Relaxed structures from a DFT study of atomic S adsorbed on bare α-Al2O3(0001)

They can include metastable forms and reference structures, such as a clean host or a free molecule. Learned potentials proposed many of the starting structures, and made any amorphous part.

A slab (Al56O84S, net moment 2 μB), relaxed in r2SCAN+rVV10 with the first 35 atoms held:
141
Lattice="12.5758 0 0 -6.2879 10.891 0 0 0 24" pbc="T T F"
Al 0.001 0 5
Al 8.085 1.556 5
Al 3.594 3.112 5
Al -0.897 4.668 5
Al 7.187 6.224 5
Al 2.696 7.78 5
Al -1.796 9.335 5
O 11.002 0.59 5.137
O 1.299 1.069 5.137
O 3.871 1.453 5.137
O 6.511 2.146 5.137
O 9.383 2.625 5.137
O -0.621 3.009 5.137
O 2.019 3.702 5.137
O 4.892 4.181 5.137
O 7.464 4.565 5.137
O -2.472 5.258 5.137
O 0.401 5.737 5.137
O 2.972 6.121 5.137
O 5.612 6.814 5.137
O -4.091 7.293 5.137
O -1.519 7.677 5.137
O 1.121 8.369 5.137
O 3.994 8.848 5.137
O 6.565 9.233 5.137
O -3.37 9.925 5.137
O -0.498 10.404 5.137
O 2.074 10.789 5.137
Al 5.391 1.038 6.002
Al 0.899 2.594 6.002
Al 8.984 4.149 6.002
Al 4.492 5.705 6.002
Al 0.001 7.261 6.002
Al -4.49 8.817 6.002
Al 3.594 10.373 6.002
Al 2.696 0.521 6.284
Al 10.781 2.076 6.283
Al 6.288 3.631 6.284
Al 1.797 5.186 6.285
Al -2.693 6.742 6.284
Al 5.391 8.297 6.283
Al 0.898 9.854 6.284
O 4.277 0.061 7.283
O 6.792 0.56 7.282
O 9.593 0.934 7.282
O -0.216 1.618 7.278
O 2.301 2.115 7.281
O 5.102 2.49 7.283
O 7.868 3.174 7.282
O 10.381 3.675 7.277
O 0.612 4.046 7.279
O 3.383 4.733 7.277
O 5.895 5.23 7.281
O 8.695 5.603 7.282
O -1.114 6.285 7.282
O 1.403 6.785 7.282
O 4.205 7.159 7.283
O 6.973 7.841 7.282
O -3.088 8.34 7.283
O -0.287 8.713 7.282
O 2.481 9.397 7.283
O 4.996 9.896 7.28
O -4.777 10.266 7.278
Al 0.005 0.003 8.161
Al 8.082 1.557 8.175
Al 3.591 3.116 8.176
Al -0.898 4.664 8.174
Al 7.186 6.225 8.178
Al 2.696 7.777 8.178
Al -1.794 9.335 8.179
Al 5.387 1.039 8.585
Al 0.904 2.596 8.607
Al 8.982 4.154 8.579
Al 4.493 5.704 8.584
Al 0.002 7.258 8.584
Al -4.486 8.816 8.583
Al 3.593 10.371 8.579
O 8.377 0.104 9.482
O 11.177 0.478 9.472
O 1.113 0.959 9.464
O 3.881 1.659 9.482
O 6.685 2.031 9.479
O 9.197 2.535 9.475
O -0.625 3.221 9.456
O 2.209 3.596 9.46
O 4.712 4.09 9.48
O 7.476 4.772 9.48
O -2.303 5.14 9.485
O 0.217 5.64 9.477
O 2.987 6.328 9.481
O 5.787 6.701 9.48
O 8.303 7.199 9.481
O -1.506 7.882 9.48
O 1.295 8.255 9.479
O 3.811 8.759 9.483
O 6.578 9.434 9.476
O -3.2 9.812 9.486
O -0.682 10.312 9.482
Al 10.777 2.086 10.437
Al 2.689 0.535 10.487
Al 6.287 3.631 10.477
Al 1.797 5.171 10.476
Al -2.688 6.737 10.478
Al 5.392 8.296 10.477
Al 0.899 9.852 10.478
Al -6.271 10.877 10.728
Al 8.089 1.555 10.76
Al 3.582 3.111 10.757
Al -0.878 4.652 10.758
Al 7.191 6.223 10.76
Al 2.695 7.774 10.759
Al -1.797 9.338 10.76
O -0.348 1.558 11.543
O 6.969 0.448 11.626
O 9.626 1.144 11.613
O 2.459 2.014 11.619
O 5.112 2.697 11.62
O 7.692 3.08 11.621
O -2.006 3.549 11.631
O 0.637 4.231 11.606
O 3.196 4.635 11.629
O 6.07 5.116 11.625
O 8.71 5.808 11.625
O -1.291 6.18 11.622
O 1.576 6.666 11.623
O 4.218 7.366 11.624
O 6.79 7.75 11.623
O -2.911 8.224 11.627
O -0.276 8.917 11.623
O 2.297 9.302 11.623
O 5.178 9.797 11.621
O -4.771 10.478 11.634
O -2.197 10.862 11.628
Al 8.993 4.149 11.745
Al 3.596 10.371 11.739
Al 5.391 1.039 11.757
Al 4.495 5.705 11.756
Al 0.001 7.256 11.756
Al -4.485 8.816 11.756
Al 0.932 2.619 12.076
S -0.082 1.952 14.057
